Relaxed structures: amorphous Ba40Hf30Zr30 oxide

A learned potential made each cell by melting and quenching, and DFT then relaxed it at 0 K.

A cell of the glass, with its volume free (Ba16Hf12O64Zr12), relaxed in r2SCAN+rVV10:
104
Lattice="11.9992 0 0 0 11.9992 0 0 0 11.9992" pbc="T T T"
O 5.875 11.901 0.113
O 8.638 1.129 0.384
Ba 2.306 6.399 0.595
O 8.66 8.936 0.659
O 1.095 1.215 0.879
O 11.219 10.076 1.133
Zr 6.816 1.403 1.263
Ba 1.683 10.45 1.26
Zr 2.944 2.003 1.502
Ba 5.558 4.746 1.463
O 7.702 6.186 1.584
O 2.652 3.9 1.661
Ba 9.885 4.699 1.661
O 4.939 2.188 2.019
Ba 10.616 0.759 2.078
Hf 10.134 8.762 2.107
Ba 6.179 9.569 2.18
O 7.653 2.969 2.363
O 10.883 6.946 2.534
O 6.445 0.167 2.888
O 3.091 0.367 2.983
O 3.051 9.402 3.094
O 11.228 3.145 3.221
O 1.744 6.779 3.377
O 8.719 9.212 3.48
O 5.161 7.765 3.768
O 11.434 9.16 3.78
Zr 4.97 1.194 3.908
Ba 1.628 4.118 4.048
O 5.937 4.747 3.97
O 9.015 4.812 4.21
Hf 7.504 3.475 4.265
Hf 11.949 7.261 4.314
Zr 3.327 7.631 4.436
Hf 2.989 10.849 4.439
Ba 7.53 6.911 4.548
O 10.409 11.615 4.484
O 3.646 2.709 4.654
Hf 10.453 3.521 5.012
O 8.944 2.262 5.059
Hf 9.906 9.743 5.117
O 6.121 2.201 5.161
O 11.616 5.396 5.273
O 4.56 11.707 5.282
O 3.587 5.821 5.457
O 1.381 11.386 5.456
O 10.29 7.701 5.647
Zr 4.765 4.115 5.697
O 3.268 9.252 5.736
O 11.972 2.287 5.857
O 1.175 7.829 5.905
Hf 11.533 0.306 5.992
O 6.778 4.294 6.413
O 8.292 9.608 6.417
O 11.246 10.171 6.669
Zr 1.278 9.634 6.941
O 9.708 4.257 7.005
Zr 10.505 6.066 6.983
O 9.929 0.638 7.187
Ba 7.532 1.488 7.206
O 8.356 6.64 7.16
Ba 2.83 1.239 7.296
Ba 5.261 9.948 7.348
O 3.807 3.669 7.379
O 0.343 0.133 7.932
Ba 2.42 6.075 7.909
Zr 8.708 8.509 8.042
O 2.824 10.577 7.963
Zr 7.364 5.118 8.147
O 11.877 5.296 8.31
Ba 11.443 2.792 8.422
O 5.531 5.755 8.445
O 1.141 8.748 8.733
O 10.215 7.179 8.834
O 6.997 8.628 8.942
Hf 10.509 11.723 8.856
O 5.097 0.903 8.973
O 3.942 7.944 8.986
O 7.523 3.312 9.069
O 9.674 9.953 9.246
O 1.721 2.393 9.531
O 8.854 0.799 9.581
Hf 2.837 9.458 9.741
Ba 4.62 3.529 9.854
Hf 5.506 7.121 10.026
O 4.777 10.206 10.072
Zr 10.849 5.621 10.18
O 7.443 6.129 10.213
O 11.486 0.41 10.489
Zr 4.519 0.08 10.634
Zr 8.428 2.435 10.695
O 10.009 3.768 10.717
O 2.453 11.397 10.66
Ba 11.498 8.76 10.773
Ba 7.618 10.509 10.844
Hf 1.338 1.042 10.858
O 0.515 5.978 10.984
O 4.433 5.867 11.127
O 2.081 8.751 11.464
O 3.433 1.656 11.594
O 9.946 6.711 11.631
O 6.648 2.775 11.652
O 6.212 8.128 11.701
Hf 7.978 7.14 11.943

A cell of the glass, with its volume free (Ba16Hf12O64Zr12), relaxed in r2SCAN+rVV10:
104
Lattice="11.9326 0 0 0 11.9326 0 0 0 11.9326" pbc="T T T"
Zr 9.74 4.877 0.06
Ba 6.988 1.83 0.403
Hf 9.842 11.3 0.455
O 6.748 8.49 0.671
O 9.319 9.192 0.749
Zr 1.51 5.756 0.754
O 8.574 3.621 0.999
O 11.389 5.396 0.977
O 8.555 6.325 1.056
O 5.774 4.603 1.24
O 7.863 11.407 1.307
Ba 1.409 11.015 1.72
Ba 4.797 6.91 1.84
O 5.065 0.275 1.883
O 2.349 4.429 1.887
Hf 7.755 9.583 2.015
O 1.43 7.233 2.085
O 10.663 11.58 2.348
Ba 4.132 2.763 2.419
Zr 7.403 4.859 2.403
Ba 10.78 7.248 2.659
Ba 9.699 2.022 3.019
O 6.931 3.023 3.168
O 9.352 4.809 3.293
O 6.195 9.637 3.288
O 2.092 0.859 3.45
O 9.078 9.282 3.534
O 0.355 9.646 3.557
Zr 5.638 11.606 3.622
O 6.414 5.977 3.904
O 3.653 6.081 4.039
Zr 10.603 10.448 4.104
Ba 2.552 8.442 4.166
O 7.356 0.68 4.38
Ba 1.511 4.316 4.361
O 4.789 1.39 4.59
O 4.088 10.781 4.709
O 10.965 3.187 5.046
O 10.034 0.19 5.117
Hf 2.945 0.544 5.13
Hf 6.585 2.592 5.111
O 11.668 5.852 5.113
Hf 9.8 4.791 5.163
O 9.423 6.943 5.218
Ba 7.32 8.124 5.233
Zr 4.856 5.829 5.518
O 5.062 3.775 5.647
O 8.114 3.805 5.75
O 2.295 2.292 5.919
O 10.931 9.457 6.047
Zr 8.271 0.178 6.228
O 1.156 7.83 6.215
Hf 11.026 7.289 6.343
O 3.948 7.572 6.345
O 7.44 10.38 6.405
O 1.765 11.2 6.378
Ba 11.724 1.418 6.694
O 3.102 5.024 6.651
O 6.953 1.585 6.871
Hf 3.7 3.056 7.221
O 6.285 6.56 7.222
Hf 0.758 9.667 7.225
Ba 4.743 10.178 7.281
Hf 2.427 6.742 7.483
O 4.151 0.991 7.592
O 10.09 5.986 7.637
O 9.468 0.489 7.874
O 11.414 8.221 8.248
O 5.284 3.371 8.447
Ba 7.803 4.517 8.38
O 0.824 5.604 8.424
O 2.161 8.722 8.432
Ba 9.037 9.753 8.449
O 2.357 2.931 8.712
Zr 5.947 1.372 8.827
O 0.212 10.755 8.842
O 6.296 11.359 8.902
O 3.69 6.515 9.064
Hf 5.743 7.204 9.058
O 11.532 2.046 9.306
Zr 10.943 6.548 9.446
Ba 2.324 0.462 9.5
Hf 0.717 3.846 9.498
O 7.866 2.096 9.738
O 7.332 8.364 9.746
Hf 9.666 1.202 9.812
O 4.652 8.832 9.824
O 6.268 5.803 10.195
O 10.907 4.558 10.257
O 9.069 6.083 10.419
Zr 2.874 8.016 10.387
Zr 0.131 9.387 10.371
O 9.239 11.262 10.411
O 10.22 8.322 10.456
O 4.943 1.348 10.587
O 0.778 7.387 10.613
Ba 4.285 4.28 10.717
O 1.666 4.248 11.099
O 2.136 9.806 11.066
Ba 5.74 10.616 11.204
Zr 8.366 7.769 11.398
O 3.246 6.672 11.823
O 11.653 10.667 11.81
O 9.852 1.331 11.892

A cell of the glass, with its volume free (Ba16Hf12O64Zr12), relaxed in r2SCAN+rVV10:
104
Lattice="11.9171 0 0 0 11.9171 0 0 0 11.9171" pbc="T T T"
O 1.907 5.846 0.013
Zr 8.385 2.992 0.063
O 6.14 7.868 0.125
O 6.277 2.767 0.26
O 8.788 8.488 0.411
O 3.538 1.099 0.522
Zr 4.881 9.308 0.566
O 6.487 10.792 0.738
Ba 1.867 10.863 0.711
Zr 5.428 0.714 0.865
Ba 5.164 5.403 0.92
O 11.254 7.015 0.934
Ba 9.114 11.473 0.935
O 1.098 2.063 1.01
Hf 1.268 7.485 1.225
O 3.158 8.459 1.2
O 11.08 10.027 1.281
Zr 1.861 4.307 1.502
O 11.743 4.228 1.573
Hf 11.078 2.286 1.881
Hf 7.564 8.261 1.941
O 9.054 2.831 2.02
O 4.347 11.024 2.012
O 7.142 6.266 2.177
Ba 9.556 5.402 2.621
O 5.704 8.836 2.586
O 10.821 0.405 2.658
O 6.29 0.898 2.725
O 3.435 3.801 2.726
O 1.893 5.961 2.69
O 0.81 8.585 2.905
O 7.988 10.158 2.988
Hf 6.116 10.809 3.135
Zr 11.683 10.423 3.179
O 4.743 6.232 3.39
Ba 2.705 1.379 3.53
O 1.565 11.139 3.45
O 11.642 2.658 3.818
O 8.269 7.657 3.85
Ba 3.29 8.861 3.903
Zr 6.555 6.496 4.249
Hf 3.293 5.201 4.316
Ba 6.316 2.767 4.534
O 7.638 4.985 4.881
Ba 11.574 7.38 4.903
O 10.709 10.124 4.867
O 5.361 10.453 4.956
O 2.102 3.718 5.125
O 10.414 4.942 5.056
Ba 10.079 0.88 5.263
O 2.398 6.715 5.296
Zr 0.116 3.767 5.497
O 4.299 1.294 5.617
Ba 8.357 9.344 5.729
O 4.794 4.891 5.8
O 5.979 7.727 5.763
O 7.1 0.729 5.965
Zr 5.276 11.757 6.526
O 8.769 2.948 6.636
Zr 8.934 5.011 6.593
O 0.025 2.223 6.712
O 0.469 5.425 6.804
O 9.679 7.041 6.864
Ba 2.749 2.449 7.326
Hf 2.071 6.617 7.294
O 0.477 7.981 7.35
Hf 5.176 8.444 7.389
O 3.2 8.318 7.478
Zr 7.591 1.719 7.726
O 7.35 5.434 7.74
O 6.412 9.939 7.679
Hf 5.388 5.084 7.791
O 3.669 11.232 7.807
O 5.872 3.148 8.011
O 9.022 0.451 8.113
O 3.253 5.096 8.106
Hf 11.104 6.618 8.201
O 5.881 0.62 8.402
O 10.186 4.809 8.371
O 5.496 7.025 8.637
Ba 10.716 2.227 9
Ba 1.518 9.628 9.04
O 1.256 6.271 9.292
Hf 4.155 11.875 9.63
O 3.822 2.025 9.711
Ba 7.706 10.797 9.753
O 7.804 2.464 9.885
O 1.357 3.431 9.872
O 10.386 7.388 9.917
O 4.976 4.641 10.04
Hf 5.726 2.698 10.068
Hf 2.638 4.957 10.105
Ba 7.727 6.705 10.146
O 2.073 0.189 10.168
O 10.104 10.366 10.569
O 5.781 0.643 10.794
O 4.145 10.201 10.76
Ba 11.208 5.122 11.116
Zr 2.209 1.982 11.18
O 0.897 8.741 11.489
Zr 10.697 8.757 11.561
O 10.254 2.148 11.734
O 8.644 4.856 11.746
O 3.112 3.738 11.794

A cell of the glass, with its volume free (Ba16Hf12O64Zr12), relaxed in r2SCAN+rVV10:
104
Lattice="11.9568 0 0 0 11.9568 0 0 0 11.9568" pbc="T T T"
O 8.596 2.111 0.013
Ba 3.247 3.263 0.27
Zr 10.686 9.718 0.382
Zr 6.821 10.709 0.434
O 5.925 3.528 0.519
O 11.585 2.088 0.594
O 9.613 5.876 0.628
Hf 10.012 0.859 0.654
O 4.074 5.961 0.687
O 5.981 0.798 0.879
O 8.814 11.079 0.929
Zr 6.12 5.418 1.412
O 7.207 7.11 1.522
O 1.285 6.671 1.711
O 11.55 11.314 1.708
O 2.224 1.094 1.752
Ba 11.904 4.299 2.09
O 10.208 8.761 2.063
O 6.382 10.458 2.342
Hf 3.116 6.058 2.42
O 9.711 1.398 2.616
Ba 7.232 2.232 2.634
O 2.501 4.232 2.706
Zr 0.609 0.679 2.841
O 7.29 4.658 2.861
Ba 0.784 8.891 2.942
Ba 4.305 0.062 2.961
O 5.025 5.902 3.127
Ba 9.182 6.466 3.131
O 3.053 7.751 3.613
Ba 5.627 8.468 3.577
Ba 8.959 10.576 3.574
O 0.122 2.398 3.804
O 1.672 11.428 4.06
Hf 10.106 1.974 4.514
O 5.304 1.947 4.59
O 10.065 4.068 4.567
O 11.059 0.169 4.703
O 8.125 1.188 4.852
O 7.758 8.375 4.866
O 0.83 6.73 4.957
Ba 2.235 3.281 5.137
Ba 5.884 4.669 5.216
O 11.755 9.419 5.376
O 5.64 11.095 5.381
Hf 2.792 7.201 5.574
O 9.807 6.633 5.8
Hf 6.428 0.944 5.932
O 3.462 5.442 5.906
Zr 0.511 11.252 5.874
O 4.269 8.56 5.994
Zr 11.779 7.676 6.444
O 1.271 1.26 6.488
Zr 10.373 4.632 6.529
O 9.976 2.353 6.576
Zr 8.146 7.519 6.569
Hf 4.445 10.34 6.784
O 2.512 10.921 6.911
O 6.517 2.796 7.001
O 0.137 3.727 7.146
O 1.744 7.644 7.239
O 6.81 6.299 7.444
O 4.798 0.548 7.634
O 7.746 0.547 7.56
O 11.441 11.743 7.591
O 3.356 2.861 7.703
O 8.757 4.41 7.763
O 11.197 6.144 7.788
Hf 11.64 1.792 7.854
Zr 2.657 0.937 7.963
Hf 8.461 2.33 8.007
O 8.825 8.556 8.02
O 11.447 8.835 8.196
Hf 5.162 2.846 8.505
Ba 1.979 5.179 8.569
O 5.089 9.872 8.597
O 5.139 4.729 9.011
Ba 9.253 10.924 9.044
Hf 7.17 5.217 9.13
O 1.187 1.791 9.178
O 10.055 1.96 9.166
Zr 10.37 7.502 9.24
Ba 1.685 9.372 9.202
O 7.24 3.127 9.561
O 2.979 11.695 9.585
O 8.839 6.219 9.797
Zr 5.038 11.511 9.83
O 4.874 1.78 10.202
O 2.562 7.24 10.262
O 11.668 6.556 10.382
O 6.96 0.026 10.494
Ba 4.992 7.861 10.568
Ba 10.524 4.126 10.833
O 9.755 8.564 10.917
O 6.739 5.958 11.064
O 10.762 11.496 11.146
Ba 1.221 0.308 11.396
Hf 6.675 1.975 11.375
O 1.26 4.736 11.529
O 7.21 8.931 11.517
O 4.847 10.438 11.457
Zr 1.225 6.772 11.623
Hf 8.322 7.152 11.722
O 0.571 8.96 11.925

A cell of the glass, with its volume free (Ba16Hf12O64Zr12), relaxed in r2SCAN+rVV10:
104
Lattice="11.7354 0 0 0 11.7354 0 0 0 11.7354" pbc="T T T"
Zr 5.494 1.493 0.128
O 1.415 3.645 0.113
O 1.533 6.803 0.057
Ba 8.788 3.694 0.18
O 4.354 6.224 0.276
O 3.131 8.951 0.415
Ba 0.481 9.459 0.486
O 0.625 0.361 0.631
O 7.394 0.769 0.657
O 7.98 9.495 0.696
O 6.639 5.07 0.921
O 4.557 11.645 0.881
O 11.128 5.138 1.018
O 8.622 6.474 0.968
O 11.023 2.556 1.39
O 10.315 8.325 1.539
Ba 5.564 9.35 1.523
O 9.908 11.22 1.573
Zr 4.805 4.5 1.672
O 5.207 2.513 1.886
Hf 0.86 4.008 2.201
Hf 11.571 0.955 2.497
O 2.906 4.528 2.46
Zr 10.453 6.486 2.527
Ba 2.761 7.229 2.455
Hf 7.333 6.009 2.639
Hf 8.906 9.636 2.551
O 1.543 1.961 2.741
O 5.45 6.746 2.682
O 1.442 9.452 2.867
O 0.644 5.961 2.982
Ba 7.25 1.596 3.21
O 8.123 7.808 3.24
Ba 3.275 11.566 3.26
O 9.165 5.056 3.356
O 7.369 10.626 3.439
O 6.174 4.467 3.628
O 9.979 1.493 3.728
O 0.095 3.673 4.055
O 10.871 7.728 4.149
O 4.969 9.591 4.106
O 9.984 10.169 4.209
Hf 0.18 9.441 4.323
O 0.46 11.578 4.389
Ba 2.932 3.219 4.798
Hf 10 3.484 4.881
O 5.365 0.664 4.991
O 8.037 3.033 5.13
Hf 6.263 10.683 5.15
Ba 5.212 7.343 5.284
Zr 9.929 0.224 5.39
Zr 6.612 4.278 5.719
Ba 8.743 8.28 5.798
Ba 0.455 6.387 5.854
O 1.149 9.153 6.028
O 8.076 11.53 5.999
O 7.384 6.006 6.085
O 4.648 4.821 6.214
O 3.237 10.699 6.152
O 10.24 1.979 6.342
O 10.423 4.647 6.383
Hf 1.325 11.443 6.405
O 2.039 1.515 6.491
O 1.972 4.605 6.699
O 6.441 9.342 6.92
O 11.043 11.148 6.867
O 3.356 7.33 7.087
O 10.378 7.5 7.314
Ba 4.358 0.953 7.559
O 6.643 3.205 7.565
Hf 3.009 9.285 7.635
Ba 0.34 3.034 7.771
Zr 3.411 5.35 7.777
Ba 8.386 1.259 8.293
Ba 9.16 5.638 8.336
O 1.723 10.798 8.269
O 3.896 3.425 8.576
Ba 11.367 9.211 8.652
O 4.514 10.163 8.682
Zr 6.357 9.336 9.043
Zr 5.875 3.667 9.348
O 4.953 5.756 9.329
O 2.212 8.443 9.366
O 1.985 5.039 9.582
O 7.436 10.806 9.778
O 1.441 1.798 9.903
O 7.325 4.91 10.048
O 7.661 7.722 9.962
O 6.805 2.182 10.234
O 10.916 3.777 10.197
O 4.126 1.446 10.283
Zr 2.875 3.2 10.383
O 10.654 6.826 10.443
O 5.222 8.238 10.46
O 9.906 1.029 10.631
Ba 2.801 11.184 10.674
O 9.989 9.729 10.757
Zr 6.139 6.356 10.869
Hf 3.195 7.514 10.858
Hf 0.325 5.402 10.959
Zr 11.656 1.95 11.221
O 4.64 3.642 11.389
Zr 9.187 7.941 11.377
Hf 8.776 11.287 11.53

A cell of the glass, with its volume free (Ba16Hf12O64Zr12), relaxed in r2SCAN+rVV10:
104
Lattice="11.9917 0 0 0 11.9917 0 0 0 11.9917" pbc="T T T"
O 8.817 2.506 0.072
O 2.473 0.789 0.289
Hf 2.437 10.667 0.274
O 4.838 3.283 0.406
Hf 4.575 1.139 0.47
O 6.574 1.204 0.483
Ba 11.567 0.956 0.718
Ba 1.959 3.614 0.78
O 9.058 11.844 0.784
O 7.561 8.026 1.019
O 11.248 6.736 1.131
Ba 9.864 9.491 1.151
Hf 7.502 6.192 1.543
Ba 5.262 8.991 1.647
O 4.352 11.449 1.628
Zr 8.252 1.302 1.751
O 5.495 6.007 1.773
O 2.374 9.278 1.773
O 11.503 3.845 1.989
O 7.133 3.435 2.075
Zr 5.233 4.061 2.489
O 4.455 1.979 2.623
O 11.469 11.184 2.643
Zr 10.862 5.618 2.667
O 1.262 1.83 2.763
O 3.218 4.269 2.993
O 8.912 6.079 2.968
O 9.889 1.58 3.052
O 7.031 0.729 3.355
Ba 2.633 6.694 3.44
Zr 5.085 0.097 3.511
Zr 11.624 2.562 3.789
O 5.715 10.204 3.824
O 8.863 10.308 3.789
Hf 2.791 2.44 3.908
Ba 1.621 10.582 3.854
O 0.063 6.386 4.091
O 6.012 4.761 4.24
Zr 10.46 11.574 4.278
O 3.282 0.453 4.54
O 10.629 4.115 4.689
Ba 8.024 2.934 4.863
O 1.234 3.37 5.006
O 11.658 1.029 5.092
Zr 7.528 11.188 5.051
Ba 9.184 7.971 5.179
O 11.446 10.038 5.242
O 3.976 2.829 5.492
O 5.684 0.146 5.58
O 8.931 0.468 5.619
O 4.346 7.144 5.618
O 2.17 5.544 5.719
Zr 0.008 5.217 5.863
Hf 5.796 5.672 5.968
O 2.156 9.026 6.31
Ba 5 9.493 6.384
O 7.537 9.783 6.399
Hf 4.041 0.897 6.593
O 7.395 6.658 6.615
Hf 2.69 3.747 6.81
O 6.866 4.049 6.921
O 10.25 5.716 6.936
O 0.497 7.091 6.907
Hf 2.594 7.121 6.871
Zr 0.182 9.461 7.036
O 2.249 1.778 7.144
O 4.381 4.956 7.164
O 10.262 8.629 7.357
Ba 11.313 1.784 7.58
O 0.846 4.286 7.619
O 5.194 1.84 7.809
O 3.78 11.324 7.841
O 0.102 11.198 7.945
Hf 8.311 5.191 8.07
Hf 11 7.035 8.417
Hf 5.496 3.642 8.51
O 9.264 3.603 8.704
O 2.772 6.733 8.759
Ba 8.034 8.884 8.802
O 3.348 3.702 8.951
O 5.361 9.095 9.013
O 0.109 8.733 9.138
O 6.546 5.342 9.163
O 9.222 6.596 9.273
Ba 2.188 1.31 9.618
Zr 1.729 4.927 9.645
Hf 4.109 10.493 9.681
O 0.029 6.05 9.853
O 6.501 2.719 10.022
Zr 11.668 10.687 9.961
O 11.257 0.676 10.101
O 2.127 10.731 10.161
Ba 8.498 0.622 10.267
O 9.766 10.213 10.292
Ba 4.809 6.838 10.388
O 0.833 3.395 10.552
O 4.65 0.109 10.711
Ba 10.302 4.476 10.993
O 2.554 5.647 11.331
O 3.848 9.369 11.445
Ba 1.07 7.75 11.51
Zr 6.932 3.328 11.815
O 7.791 5.186 11.891
O 0.38 10.441 11.958
